Relaxed structures: amorphous C88H12 at 3.036 g/cm³

A learned potential made each cell by melting and quenching, and DFT then relaxed it at 0 K.

A cell of the glass, at a fixed density (C98H14), relaxed in r2SCAN+rVV10:
112
Lattice="8.6691 0 0 0 8.6691 0 0 0 8.6691" pbc="T T T"
H 6.315 2.71 0.107
C 0.631 7.224 0.082
C 1.884 3.744 0.199
C 7.886 7.674 0.168
C 3.993 0.583 0.282
C 7.872 0.519 0.533
C 0.421 3.505 0.592
C 3.392 5.782 0.621
C 8.603 4.947 0.669
C 6.417 0.769 0.888
C 4.194 3.527 0.945
C 6.869 6.806 1.047
C 6.212 2.255 1.077
H 0.953 7.092 1.105
C 3.121 7.134 1.112
C 7.418 5.381 1.201
C 2.787 3.608 1.359
C 3.655 4.753 1.647
C 3.964 1.178 1.662
C 4.846 2.47 1.728
C 0.106 0.999 1.808
C 0.009 2.64 1.847
C 1.608 0.431 1.916
C 2.528 1.419 1.962
H 8.58 7.54 2.032
C 7.151 3.007 2.061
C 6.822 4.476 2.072
H 1.212 5.003 2.209
C 6.052 0.124 2.252
C 2.201 2.701 2.287
C 3.783 7.57 2.343
C 2.241 7.711 2.283
C 4.575 0.126 2.549
C 6.618 7.383 2.457
C 8.008 7.668 2.937
C 0.927 3.054 2.977
C 8.133 0.495 3.139
C 3.835 5.053 3.089
C 1.113 4.574 3.215
C 6.589 2.441 3.32
C 5.119 2.8 3.273
C 6.27 4.991 3.339
C 4.288 6.508 3.269
C 6.727 0.976 3.355
C 5.835 6.483 3.439
C 0.203 6.733 3.643
C 1.576 7.266 3.605
H 3.252 2.007 3.669
C 5.008 4.277 3.757
C 0.015 5.405 3.83
C 2.436 4.891 3.946
C 4.606 0.442 4.043
C 4.23 1.893 4.076
H 7.038 2.872 4.196
C 0.318 0.787 4.317
C 0.672 2.314 4.337
C 1.529 8.622 4.317
C 7.452 4.934 4.394
C 2.333 6.326 4.501
C 5.962 0.553 4.617
C 3.707 6.827 4.615
H 8.526 2.858 4.801
C 2.595 3.783 4.924
C 6.047 6.75 4.999
C 3.797 8.281 5.023
C 2.525 0.311 5.095
C 1.891 2.657 5.061
C 4.864 4.58 5.303
C 6.692 8.139 5.286
H 1.789 6.415 5.434
C 8.201 0.148 5.49
C 4.159 2.177 5.518
C 6.911 5.714 5.596
C 4.57 6.115 5.562
C 3.829 3.615 5.742
C 2.68 1.6 5.804
C 5.474 1.538 5.955
H 0.158 8.063 5.974
H 0.589 5.196 6.19
C 6.721 2.143 6.262
C 7.032 3.448 6.298
C 6.032 4.551 6.268
H 2.127 5.138 6.313
C 4.198 8.369 6.481
C 7.6 0.988 6.663
C 6.63 8.445 6.72
C 7.617 6.193 6.76
C 5.334 0.394 7.019
C 3.87 6.218 6.956
C 3.415 3.805 7.148
C 8.144 3.776 7.142
C 2.826 5.155 7.118
C 8.663 5.249 7.118
C 2.095 1.766 7.199
C 3.464 7.588 7.282
C 7.036 7.305 7.584
C 2.349 2.97 7.702
C 1.159 0.828 7.758
H 4.978 2.667 7.839
C 5.522 4.728 7.799
C 8.398 1.327 7.938
C 8.477 2.87 8.076
C 4.559 3.623 8.122
C 4.743 5.999 8.199
H 3.754 1.386 8.279
C 1.569 8.308 8.268
H 6.413 4.631 8.398
C 2.167 5.221 8.43
C 0.745 5.755 8.382
C 5.379 0.124 8.572
C 5.778 7.108 8.577
C 3.053 8.084 8.617

A cell of the glass, at a fixed density (C94H12), relaxed in r2SCAN+rVV10:
106
Lattice="8.546 0 0 0 8.546 0 0 0 8.546" pbc="T T T"
C 3.624 4.778 0.041
C 5.022 7.913 0.024
C 1.3 4.996 0.101
C 6.905 1.187 0.278
C 7.412 7.122 0.278
C 6.179 4.93 0.435
C 2.435 7.158 0.543
C 8.083 0.647 1.045
C 1.79 1.077 1.002
H 2.598 1.784 1.007
C 8.466 7.895 1.007
C 6.034 2.159 1.079
C 6.696 6.102 1.201
H 3.311 7.112 1.183
C 8.334 3.072 1.334
C 5.93 3.731 1.284
C 3.5 4.244 1.443
C 0.375 1.7 1.519
C 1.039 5.145 1.546
C 5.056 7.79 1.513
C 1.355 7.424 1.613
C 4.868 1.638 1.713
H 7.477 5.691 1.838
C 2.465 3.45 1.89
C 5.691 6.716 2.028
C 6.932 3.006 2.069
C 0.987 3.787 2.062
C 1.867 0.181 2.203
C 4.754 3.945 2.177
C 4.81 0.384 2.25
C 1.353 6.164 2.37
C 4.408 2.614 2.705
C 2.947 2.557 2.969
C 0.339 1.803 3.118
H 7.273 8.079 3.083
C 2.61 1.028 3.223
C 5.164 4.813 3.337
H 7.971 5.882 3.271
C 5.509 6.123 3.285
H 3.284 7.11 3.258
C 1.22 0.711 3.454
C 0.794 3.261 3.534
C 6.648 2.628 3.589
C 4.841 0.631 3.741
C 5.188 2.141 3.829
C 7.617 1.532 3.86
C 1.441 5.951 3.9
C 7.185 0.093 4.017
C 3.457 0.406 4.244
C 2.307 3.272 4.161
C 0.002 5.632 4.164
C 8.357 4.147 4.268
C 3.201 7.468 4.289
C 7.108 3.781 4.537
C 2.434 4.813 4.464
C 5.785 8.407 4.549
C 5.529 6.884 4.562
C 1.016 8.461 4.697
C 4.929 4.32 4.753
C 1.803 7.183 4.763
H 7.942 1.776 4.86
C 3.782 5.191 5.002
C 8.147 8.075 5.042
C 4.674 2.795 5.061
C 4.152 6.645 5.098
C 7.965 6.523 5.217
C 3.208 2.567 5.406
C 6.217 4.664 5.452
C 6.511 6.179 5.457
C 3.096 0.996 5.598
C 1.659 0.723 5.921
C 5.475 0.459 6.006
C 2.774 4.873 5.984
C 5.511 2.022 6.087
C 7.749 0.248 6.296
C 1.534 6.915 6.34
C 0.902 1.918 6.418
H 0.409 5.128 6.357
C 4.049 0.123 6.523
C 2.786 3.477 6.533
C 0.171 6.178 6.467
C 3.943 7.021 6.524
C 8.173 1.458 6.74
C 2.646 6.13 6.831
C 6.378 6.767 6.812
C 6.529 8.282 6.834
C 1.408 3.111 6.881
C 6.134 4.223 6.924
C 6.208 2.741 6.96
C 1.57 8.261 7.078
C 5.045 6.626 7.529
H 0.604 8.322 7.53
C 7.62 6.199 7.581
C 7.379 2.196 7.728
H 4.449 3.001 7.818
C 3.47 3.427 7.856
C 0.85 3.876 7.937
C 7.181 4.7 7.933
C 3.922 0.319 8.001
C 5.008 5.211 8.055
H 4.149 1.325 8.317
C 2.487 5.811 8.278
C 6.416 8.393 8.296
C 2.442 8.488 8.323
H 2.882 2.759 8.444
C 8.077 3.457 8.387

A cell of the glass, at a fixed density (C98H14), relaxed in r2SCAN+rVV10:
112
Lattice="8.6691 0 0 0 8.6691 0 0 0 8.6691" pbc="T T T"
C 3.002 0.164 0.003
C 0.938 3.226 0.123
C 1.731 4.492 0.135
C 5.368 7.357 0.086
C 1.758 0.894 0.179
C 2.669 7.331 0.169
C 6.966 5.521 0.295
C 0.728 5.559 0.426
C 6.01 1.085 0.537
C 1.186 7.079 0.548
C 3.482 2.492 0.647
H 7.92 7.709 0.668
C 3.672 1.086 1.174
C 3.704 5.43 1.222
C 0.105 1.303 1.331
C 0.296 2.785 1.428
C 2.576 4.504 1.426
C 3.449 6.897 1.445
H 7.984 3.261 1.548
C 1.429 0.611 1.633
C 6.914 5.813 1.643
C 4.933 7.331 1.62
C 5.055 1.033 1.692
H 7.868 0.997 1.819
C 0.451 5.274 1.839
C 3.3 3.29 1.896
C 1.23 7.742 1.955
H 5.223 1.946 2.237
C 4.692 5.09 2.172
C 2.66 1.077 2.345
C 5.636 6.17 2.372
C 4.495 3.859 2.544
C 1.503 4.594 2.525
C 8.05 5.682 2.464
H 7.869 8.159 2.485
C 5.211 8.544 2.608
C 1.091 3.132 2.695
C 2.504 7.331 2.663
C 2.492 2.505 2.888
C 0.097 7.782 2.965
H 6.991 1.082 3.265
C 2.883 0.017 3.378
H 8.32 1.964 3.454
C 5.245 3.285 3.561
C 6.527 3.486 3.591
C 6.276 0.386 3.688
C 8.325 6.471 3.673
C 0.129 2.856 3.848
C 2.289 6.426 3.839
C 1.792 5.051 3.888
C 5.722 6.336 3.93
C 4.277 8.552 3.887
C 0.552 0.032 4.017
C 7.667 3.773 4.134
C 1.783 0.466 4.279
H 5.486 5.331 4.252
C 2.912 2.713 4.407
C 5.073 1.061 4.519
C 0.905 6.137 4.456
C 4.513 2.55 4.595
C 7.097 6.669 4.556
C 4.583 7.211 4.694
C 6.978 8.16 4.815
C 2.54 4.184 4.921
C 3.301 6.451 4.926
C 8.275 0.121 5.124
C 1.948 1.709 5.147
C 3.706 5.078 5.121
C 0.531 2.41 5.292
C 8.054 1.504 5.537
C 7.617 4.272 5.565
C 5.59 0.975 5.91
C 6.826 1.925 5.875
C 7.2 5.741 5.886
C 0.934 6.638 5.919
H 2.367 1.461 6.116
C 5.052 3.414 6.073
H 2.535 8.026 6.054
C 6.186 8.319 6.085
C 0.332 3.66 6.245
C 4.601 4.877 6.221
C 2.463 6.946 6.189
C 5.197 7.263 6.171
C 0.341 8.043 6.199
C 6.591 3.327 6.275
C 1.731 4.203 6.258
H 1.111 0.049 6.547
C 5.775 5.875 6.579
C 4.519 1.288 6.91
C 8.287 6.144 6.898
C 4.493 2.665 7.148
H 7.395 0.727 7.257
C 8.168 7.575 7.323
C 6.968 8.434 7.322
C 2.35 4.53 7.413
C 3.642 5.193 7.432
C 4.377 7.59 7.38
C 3.87 0.265 7.497
H 2.35 2.293 7.49
C 3.206 6.686 7.489
H 8.637 1.246 7.749
C 7.044 3.055 7.73
C 8.485 3.565 7.742
C 8.241 5.239 8.163
C 5.743 5.848 8.227
C 2.105 2.28 8.541
C 4.625 3.183 8.512
C 0.322 0.699 8.605
C 6.115 2.485 8.632
C 4.486 4.911 8.583
C 0.065 7.894 8.634
C 6.22 8.543 8.558

A cell of the glass, at a fixed density (C94H12), relaxed in r2SCAN+rVV10:
106
Lattice="8.546 0 0 0 8.546 0 0 0 8.546" pbc="T T T"
C 2.602 1.977 0.002
C 4.318 4.176 0.122
C 6.483 0.276 0.2
C 3.198 6.318 0.193
C 3.912 2.009 0.344
C 1.717 4.553 0.285
H 6.536 3.593 0.548
C 0.414 1.111 0.562
H 8.029 4.321 0.812
C 6.714 7.439 0.89
C 1.791 1.221 1.003
C 6.626 1.544 0.953
C 2.434 8.388 1.118
H 4.418 4.192 1.199
C 5.466 6.795 1.328
C 0.382 6.991 1.35
C 8.017 1.567 1.412
C 3.805 0.073 1.592
C 4.253 1.485 1.673
C 1.923 4.826 1.721
C 2.678 6.162 1.656
C 8.038 4.539 1.865
C 1.695 7.296 1.925
C 7.778 7.429 1.903
C 5.649 1.819 2.057
H 2.581 4.052 2.124
H 5.65 2.908 2.152
C 5.726 5.525 2.184
C 2.022 1.938 2.297
C 4.567 7.637 2.294
C 6.825 4.729 2.535
C 0.656 4.859 2.464
C 3.334 1.919 2.748
C 8.271 1.794 2.823
C 3.648 6.438 2.763
C 4.627 5.429 3
C 1.022 2.164 3.203
C 7.626 7.345 3.289
C 5.929 1.308 3.427
C 1.603 7.491 3.437
C 5.339 8.355 3.532
H 1.669 8.54 3.714
C 7.343 1.537 3.815
C 6.854 4.239 3.902
C 4.355 4.463 3.918
C 0.607 5.294 3.858
C 2.775 6.628 3.969
C 0.315 6.862 3.977
C 6.43 7.48 3.965
C 3.741 2.116 4.052
C 3.044 4.248 4.306
C 5.189 2.212 4.411
C 1.373 2.413 4.548
C 5.535 3.736 4.511
C 2.061 5.324 4.489
H 6.148 5.612 4.521
C 8.008 4.594 4.583
C 4.437 8.381 4.712
C 2.763 2.918 4.885
C 6.151 6.552 5.047
C 3.607 7.232 5.084
C 7.74 1.582 5.169
C 0.119 7.193 5.411
H 8.523 8.268 5.43
C 0.514 1.882 5.478
H 2.947 1.15 5.643
C 4.777 0.493 5.835
C 5.396 1.749 5.857
C 4.825 6.505 5.894
C 7.388 6.534 5.917
C 7.868 4.956 6.007
C 2.505 7.724 5.96
C 5.429 4.031 6.05
C 1.833 5.427 6.058
C 2.294 0.572 6.24
C 1.351 6.91 6.288
C 6.865 1.57 6.392
C 3.091 3.135 6.397
C 4.568 5.163 6.507
C 4.654 2.837 6.644
C 1.136 1.369 6.731
H 0.8 3.664 6.666
C 0.651 4.735 6.691
C 3.078 4.725 6.72
C 6.83 4.209 6.792
C 6.823 7.345 7.106
C 4.441 8.498 7.099
C 5.207 7.29 7.222
C 3.062 8.328 7.235
C 2.12 2.391 7.345
C 7.171 2.787 7.314
C 7.255 0.284 7.396
C 0.264 0.451 7.724
H 8.2 2.771 7.654
C 1 7.458 7.718
C 5.148 5.234 8.012
C 6.572 5.163 7.99
C 4.838 2.836 8.147
C 0.705 5.114 8.128
C 3.003 4.813 8.198
C 7.236 6.529 8.277
C 2.409 7.616 8.312
H 5.434 0.311 8.453
C 6.316 2.683 8.539
C 0.174 6.467 8.512
C 4.707 6.521 8.532

A cell of the glass, at a fixed density (C98H14), relaxed in r2SCAN+rVV10:
112
Lattice="8.6691 0 0 0 8.6691 0 0 0 8.6691" pbc="T T T"
C 7.527 2.769 0.011
C 4.483 4.901 0.03
C 7.596 7.591 0.095
C 5.147 8.373 0.067
C 0.727 3.787 0.313
C 5.956 0.962 0.539
C 3.059 5.128 0.469
C 2.217 3.79 0.6
C 6.671 3.906 0.59
H 5.857 6.49 0.696
C 5.225 4.123 0.832
C 0.104 5.137 0.806
C 0.763 1.201 0.889
C 4.859 1.82 0.878
C 2.29 1.376 1.014
C 0.037 2.582 1.09
C 4.01 8.012 1.091
C 7.366 4.909 1.161
C 2.8 8.614 1.185
C 1.633 7.634 1.374
C 7.747 8.032 1.52
C 6.705 0.467 1.794
C 0.46 8.539 1.802
C 3.221 5.707 1.9
C 4.18 6.828 1.979
C 4.428 2.192 2.207
C 2.344 3.564 2.15
C 4.708 3.705 2.209
C 0.76 5.407 2.151
C 6.845 5.74 2.225
H 5.874 8.545 2.189
C 2.828 2.129 2.285
C 1.892 6.414 2.31
C 8.661 2.988 2.535
C 7.292 7.03 2.524
H 6.625 3.363 2.618
C 3.462 4.421 2.693
C 1.021 4.057 2.836
H 0.013 5.855 2.78
C 6.982 1.211 3.135
C 5.837 3.812 3.186
C 6.138 5.189 3.245
C 4.683 7.099 3.215
C 0.599 8.49 3.336
C 7.918 2.363 3.456
C 5.522 1.614 3.555
C 1.831 0.401 3.714
C 2.349 1.715 3.653
C 1.783 6.877 3.754
C 7.212 7.467 3.838
H 1.597 2.421 3.942
C 4.118 8.225 3.878
C 7.86 0.066 4.043
C 5.398 6.083 4.129
C 4.512 0.781 4.171
C 3.531 4.336 4.234
C 1.043 4.425 4.338
C 2.667 8.028 4.252
C 5.55 2.881 4.356
C 3.443 1.727 4.686
H 7.82 4.789 4.718
C 4.137 3.051 4.821
C 1.452 5.83 4.784
C 6.451 6.873 4.837
C 4.385 5.38 4.938
C 7.943 2.747 4.968
C 2.284 4.42 5.04
H 0.956 1.495 5.123
C 8.542 4.095 5.16
H 3.66 6.118 5.207
C 7.982 0.41 5.47
C 6.527 2.935 5.58
C 0.064 1.659 5.709
H 6.797 5.097 5.773
H 4.484 7.461 5.801
C 2.569 8.321 5.757
C 2.904 1.184 6.03
C 0.908 6.491 6.012
H 5.966 1.034 6.216
C 6.278 4.282 6.213
C 4.855 4.7 6.216
C 6.585 7.195 6.226
C 4.066 3.458 6.274
C 1.359 7.744 6.326
C 2.577 3.706 6.417
C 7.46 8.352 6.468
C 3.73 7.639 6.551
C 6.099 1.961 6.743
C 8.662 4.416 6.668
C 4.05 1.102 6.89
C 2.108 2.314 6.965
C 0.201 5.731 7.012
C 0.638 2.009 7.105
C 4.687 2.377 7.138
H 2.359 4.427 7.18
H 6.563 4.249 7.258
C 3.514 6.463 7.339
C 5.943 6.581 7.306
C 4.75 5.621 7.394
C 4.376 8.629 7.452
C 0.016 3.312 7.699
C 1.4 8.282 7.703
H 2.388 0.027 7.827
C 7.763 0.205 7.846
C 0.48 0.755 8.051
C 6.84 1.516 8.096
C 2.59 6.228 8.269
C 0.105 6.342 8.438
C 4.197 2.366 8.52
C 2.72 2.464 8.573
C 1.412 7.097 8.625
C 6.155 7.187 8.595

A cell of the glass, at a fixed density (C93H12), relaxed in r2SCAN+rVV10:
105
Lattice="8.5159 0 0 0 8.5159 0 0 0 8.5159" pbc="T T T"
C 0.34 3.497 0.099
C 4.499 8.401 0.095
C 7.98 1.186 0.407
C 0.213 4.884 0.519
C 5.128 7.007 0.479
H 5.992 2.504 0.611
C 6.613 7.415 0.595
C 6.708 0.42 0.703
C 6.238 4.815 0.732
C 2.446 1.26 0.777
C 8.246 2.401 0.935
C 3.843 3.345 0.928
H 8.489 7.042 0.9
C 2.467 2.737 1.041
C 3.782 0.586 1.116
C 3.796 4.929 1.11
C 7.555 5.277 1.211
C 1.94 7.398 1.229
C 5.08 5.74 1.392
C 7.605 6.733 1.425
H 4.515 2.907 1.637
C 2.451 0.144 1.67
C 6.082 0.891 1.906
H 1.922 2.951 1.941
C 6.743 3.999 1.947
H 1.881 4.496 2.044
C 4.763 1.004 2.092
C 7.667 2.769 2.222
C 2.659 5.215 2.204
C 1.916 6.504 2.352
C 8.192 0.206 2.822
C 7.12 1.264 2.843
C 7.894 7.207 2.77
C 5.445 5.757 2.917
C 5.784 4.315 2.982
C 2.173 0.226 3.094
C 0.585 6.295 3.186
C 8.419 3.467 3.374
C 0.824 0.54 3.46
C 4.31 1.112 3.507
C 4.904 3.379 3.482
C 2.485 7.358 3.506
C 2.914 1.375 3.638
C 3.122 4.991 3.677
C 6.684 6.774 3.704
C 3.514 3.614 3.805
C 8.512 4.992 3.768
C 3.854 7.219 3.857
C 4.662 8.248 3.875
C 2.482 2.635 3.967
C 4.342 5.851 3.962
C 5.237 2.073 4.115
H 7.598 3.323 4.075
C 6.533 1.24 4.176
C 1.023 3.004 4.359
C 1.457 6.751 4.381
C 6.01 8.113 4.425
C 7.298 5.609 4.527
H 6.577 4.8 4.601
C 2.07 5.401 4.797
C 0.941 0.645 4.924
C 0.901 4.442 4.91
H 1.984 0.827 5.2
C 7.302 1.917 5.214
C 0.728 7.695 5.21
C 0.262 1.881 5.346
C 4.781 5.389 5.344
C 5.066 2.573 5.537
H 2.636 5.484 5.723
C 4.676 4.134 5.893
C 5.549 7.926 5.889
C 6.46 2.644 5.972
C 7.735 5.831 5.972
C 8.337 7.229 6.026
C 4.144 1.548 6.167
C 0.154 4.604 6.237
C 4.296 0.205 6.253
H 3.122 3.315 6.257
C 5.272 6.42 6.324
H 1.878 7.792 6.523
C 0.48 2.127 6.756
H 0.943 5.039 6.802
C 3.269 2.433 6.896
C 6.591 5.927 6.973
C 6.42 8.395 7.004
C 7.903 8.144 7.061
C 8.258 3.372 7.2
C 1.904 2.173 7.321
C 6.748 3.232 7.266
C 4.689 4.276 7.396
C 3.714 7.94 7.409
C 2.244 8.013 7.504
C 4.355 6.563 7.579
C 0.178 0.827 7.701
C 6.132 4.599 7.737
C 6.967 7.201 7.746
C 1.76 0.851 7.995
C 4.344 2.972 8.014
C 2.253 4.739 7.971
C 3.669 5.239 8.008
C 5.793 0.732 8.09
C 5.718 2.266 8.117
C 1.783 3.314 8.347
C 1.291 5.61 8.468
C 1.703 7.022 8.507
